Computed properties of La2HFCl4 (C2/m)

This crystal was modelled from LaHCl2 (P63/mmc; itself a constructed crystal) by replacing 50% of the H by F in an ordered pattern.

VASP relaxed the cell in HSE06+D3, with PBE PAW potentials (H, F, Cl, La), a 520 eV cutoff, Gaussian smearing of 0.02 eV, 25% exact exchange screened at 0.2 1/Å, and energies, forces and stresses corrected to twice the k-points along each axis by r2SCAN's change. That geometry also served for the hybrid DD-r2SCANH+SOC (our DFT code). A copy was also relaxed with r2SCAN+D3(BJ) (our DFT code).

Computing times, on virtual CPUs of a shared AMD EPYC server
Method | k-points | One run
HSE06+D3 (VASP) | 3×3×3 | not given
r2SCAN+D3(BJ) (our DFT code) | 7×7×7 | 3.1 min on 2 CPUs
r2SCAN (our DFT code) | 7×7×7 | 2.2 min on 2 CPUs
DD-r2SCANH+SOC (our DFT code) | 4×4×4 | 13 min on 16 CPUs
One run is the wall time to compute the 16-atom cell from scratch, at fixed geometry with those k-points, plus any analysis of its bands, orbitals and charges, which differs between methods. One run of DD-r2SCANH+SOC (our DFT code) leaves out the run for its permittivity. Semilocal runs correct the energies, forces and stresses of HSE06+D3 (VASP) for a coarse k-mesh, and a single run's time leaves them out.

HSE06+D3 (VASP): In tests on layered crystals, this functional mostly had a layer's own lattice within 1%, but put the layers 2 to 3% too far apart. DD-r2SCANH is a dielectric-dependent global hybrid on r2SCAN, whose share of exact exchange is 1/ε∞. By the cell's electronic permittivity in r2SCAN, 1/ε∞ is 30.8%. The HSE06+D3 k-mesh is coarse, which can put its gap about 0.1 eV off.

The crystal is monoclinic (C2/m). Its primitive cell in POSCAR format:
La2HFCl4
1.0
-4.0902 0 0
0 7.1283 0.006
2.0451 -3.5749 -13.1325
F H Cl La
2 2 8 4
Direct
0.8744 0.2124 0.7488
0.1256 0.7876 0.2512
0.3753 0.7061 0.7505
0.6247 0.2939 0.2495
0.6926 0.0365 0.3851
0.1921 0.516 0.3842
0.3074 0.9635 0.6149
0.8079 0.484 0.6158
0.4423 0.1027 0.8846
0.942 0.6163 0.884
0.5577 0.8973 0.1154
0.058 0.3837 0.116
0.8752 0.8731 0.7503
0.3746 0.3807 0.7493
0.6254 0.6193 0.2507
0.1248 0.1269 0.2497

At 0 K, rVV10 in our DFT code finds no imaginary vibration at the zone centre.

Method | Band gap (eV) | Formation energy (eV/atom) | Volume per atom (Å³)
HSE06+D3 | 5.63 | n/a | 23.93
r2SCAN+D3(BJ) | 4.48 | −2.775 | 23.48
DD-r2SCANH+SOC | 7.07 | n/a | n/a

In HSE06+D3 the gap is nearly direct in this ordered cell.